Relaxed structures: Fm-3m CsF(100) on P63/mmc AgAlO2(10-10)

4 cells of CsF(100) on 2 of AgAlO2(10-10), with [001] along [1-210]; the film is strained by +2.7% and −3.6% in the plane and +0.6% along its normal. The learned potential PET-MAD placed the film on the substrate, for up to three pairs of terminations. DFT then relaxed up to 6 Å on each side of the interface, with the rest of the substrate held and the rest of the film rigid, and the same atoms of each slab alone.

The interface (32 Ag, 32 Al, 28 Cs, 28 F and 64 O atoms), relaxed in r2SCAN+rVV10:
184
Lattice="5.7384 0 0 0 12.2236 0 0 0 53.76" pbc="T T F"
Ag 0.002 3.053 6.731
Ag 2.872 3.053 6.731
O 2.868 0.948 6.912
O 5.737 0.948 6.912
O 2.867 5.158 6.912
O 5.737 5.158 6.912
Al 1.434 0.211 7.749
Al 4.303 0.211 7.749
Al 1.434 5.895 7.748
Al 4.303 5.895 7.748
O 2.868 7.041 8.45
O 5.737 7.041 8.45
Ag 0.001 9.167 8.452
Ag 2.87 9.167 8.452
O 2.868 11.29 8.452
O 5.737 11.29 8.452
Ag 1.435 3.055 9.328
Ag 4.304 3.055 9.328
O 1.435 0.957 9.437
O 4.304 0.957 9.437
O 1.434 5.152 9.437
O 4.303 5.152 9.437
Al 0 6.134 10.201
Al 2.869 6.134 10.201
Al 0 12.2 10.201
Al 2.869 12.2 10.201
O 1.435 7.079 11.017
O 4.304 7.079 11.017
Ag 1.436 9.167 10.988
Ag 4.305 9.167 10.988
O 1.434 11.254 11.017
O 4.303 11.254 11.017
Ag 0.001 3.056 11.834
Ag 2.87 3.056 11.834
O 0 0.942 11.858
O 2.869 0.942 11.858
O 0 5.169 11.858
O 2.869 5.169 11.858
Al 1.435 0 12.679
Al 4.304 0 12.679
Al 1.435 6.112 12.679
Al 4.304 6.112 12.679
O 0 7.065 13.507
O 2.869 7.065 13.507
Ag 0 9.168 13.507
Ag 2.869 9.168 13.507
O 0 11.27 13.507
O 2.869 11.27 13.507
O 1.435 0.954 14.336
O 4.304 0.954 14.336
Ag 1.435 3.056 14.336
Ag 4.304 3.056 14.336
O 1.435 5.158 14.336
O 4.304 5.158 14.336
Al 0 0 15.164
Al 2.869 0 15.164
Al 0 6.112 15.164
Al 2.869 6.112 15.164
O 1.435 7.065 15.992
O 4.304 7.065 15.992
Ag 1.435 9.168 15.992
Ag 4.304 9.168 15.992
O 1.435 11.27 15.992
O 4.304 11.27 15.992
O 0 0.954 16.821
O 2.869 0.954 16.821
Ag 0 3.056 16.821
Ag 2.869 3.056 16.821
O 0 5.158 16.821
O 2.869 5.158 16.821
Al 1.435 0 17.649
Al 4.304 0 17.649
Al 1.435 6.112 17.649
Al 4.304 6.112 17.649
O 0 7.065 18.477
O 2.869 7.065 18.477
Ag 0 9.168 18.477
Ag 2.869 9.168 18.477
O 0 11.27 18.477
O 2.869 11.27 18.477
O 1.435 0.954 19.305
O 4.304 0.954 19.305
Ag 1.435 3.056 19.305
Ag 4.304 3.056 19.305
O 1.435 5.158 19.305
O 4.304 5.158 19.305
Al 0 0 20.134
Al 2.869 0 20.134
Al 0 6.112 20.134
Al 2.869 6.112 20.134
O 1.434 7.054 20.962
O 4.304 7.054 20.962
Ag 1.432 9.168 20.994
Ag 4.307 9.168 20.994
O 1.434 11.282 20.961
O 4.304 11.281 20.961
O 0 0.968 21.801
O 2.869 0.969 21.802
Ag 0 3.056 21.83
Ag 2.869 3.056 21.828
O 0 5.144 21.802
O 2.869 5.144 21.803
Al 1.432 0.025 22.611
Al 4.306 0.025 22.611
Al 1.432 6.087 22.613
Al 4.306 6.087 22.613
O 0 7.068 23.397
O 2.869 7.073 23.383
O 0 11.267 23.394
O 2.869 11.265 23.382
Ag 0 9.167 23.54
Ag 2.869 9.169 23.506
O 1.435 0.947 24.355
O 4.304 0.947 24.356
Ag 1.437 3.057 24.375
Ag 4.302 3.057 24.377
O 1.435 5.167 24.358
O 4.303 5.167 24.358
Al 2.869 6.316 25.047
Al 2.869 12.026 25.045
Al 0 6.317 25.075
Al 0 12.015 25.071
O 1.442 7.033 25.918
O 4.296 7.033 25.918
O 1.444 11.304 25.913
O 4.294 11.303 25.913
Ag 1.466 9.17 26.122
Ag 4.273 9.17 26.12
F 2.865 9.084 28.319
F 2.865 2.944 28.835
Cs 2.865 6.015 28.77
Cs 2.865 12.093 28.793
Cs 5.734 2.905 28.875
F 5.734 5.914 29.122
Cs 5.734 8.993 29.122
F 5.734 12.035 29.156
Cs 2.867 2.966 31.832
F 2.866 6.114 31.838
F 5.736 2.946 31.861
F 5.737 9.046 31.949
Cs 2.868 9.094 31.943
F 2.867 12.085 31.871
Cs 5.736 5.947 31.959
Cs 5.736 12.168 31.966
Cs 0 2.96 34.902
F 2.869 2.96 34.902
F 0 6.016 34.902
Cs 2.869 6.016 34.902
Cs 0 9.072 34.902
F 2.869 9.072 34.902
F 0 12.128 34.902
Cs 2.869 12.128 34.902
F 0 2.96 37.894
Cs 2.869 2.96 37.894
Cs 0 6.016 37.894
F 2.869 6.016 37.894
F 0 9.072 37.894
Cs 2.869 9.072 37.894
Cs 0 12.128 37.894
F 2.869 12.128 37.894
Cs 0 2.96 40.887
F 2.869 2.96 40.887
F 0 6.016 40.887
Cs 2.869 6.016 40.887
Cs 0 9.072 40.887
F 2.869 9.072 40.887
F 0 12.128 40.887
Cs 2.869 12.128 40.887
Cs 2.876 2.968 43.886
Cs 0.007 6.024 43.886
Cs 2.876 9.08 43.886
Cs 0.007 12.136 43.886
F 0.003 2.963 43.959
F 2.872 6.019 43.959
F 0.003 9.075 43.959
F 2.872 12.131 43.959
F 2.866 2.959 46.796
F 5.735 6.015 46.796
F 2.866 9.07 46.796
F 5.735 12.126 46.796
Cs 5.737 2.961 46.914
Cs 2.868 6.017 46.914
Cs 5.737 9.073 46.914
Cs 2.868 12.129 46.914

The strained slab of Fm-3m CsF(100) alone (28 Cs and 28 F atoms), relaxed in r2SCAN+rVV10:
56
Lattice="5.7384 0 0 0 12.2236 0 0 0 32" pbc="T T F"
Cs 0.012 2.958 6.977
Cs 2.884 6.017 6.966
Cs 0.012 9.069 6.975
Cs 2.887 12.126 6.961
F 2.88 2.958 7.087
F 0.011 6.015 7.096
F 2.88 9.074 7.087
F 0.02 12.122 7.093
F 0.014 2.964 9.94
F 2.88 6.029 9.932
F 0.01 9.074 9.942
F 2.89 12.141 9.931
Cs 2.884 2.964 10.012
Cs 0.016 6.02 10.021
Cs 2.884 9.08 10.011
Cs 0.023 12.129 10.019
Cs 0.016 2.954 13.027
F 2.885 2.954 13.027
F 0.016 6.01 13.027
Cs 2.885 6.01 13.027
Cs 0.016 9.066 13.027
F 2.885 9.066 13.027
F 0.016 12.122 13.027
Cs 2.885 12.122 13.027
F 0.016 2.954 16.019
Cs 2.885 2.954 16.019
Cs 0.016 6.01 16.019
F 2.885 6.01 16.019
F 0.016 9.066 16.019
Cs 2.885 9.066 16.019
Cs 0.016 12.122 16.019
F 2.885 12.122 16.019
Cs 0.016 2.954 19.011
F 2.885 2.954 19.011
F 0.016 6.01 19.011
Cs 2.885 6.01 19.011
Cs 0.016 9.066 19.011
F 2.885 9.066 19.011
F 0.016 12.122 19.011
Cs 2.885 12.122 19.011
Cs 2.892 2.962 22.011
Cs 0.022 6.018 22.011
Cs 2.892 9.074 22.011
Cs 0.022 12.13 22.011
F 0.019 2.957 22.083
F 2.888 6.013 22.083
F 0.019 9.069 22.083
F 2.888 12.125 22.083
F 2.881 2.953 24.92
F 0.012 6.009 24.92
F 2.881 9.065 24.92
F 0.012 12.121 24.92
Cs 0.015 2.955 25.039
Cs 2.884 6.011 25.039
Cs 0.015 9.067 25.039
Cs 2.884 12.123 25.039
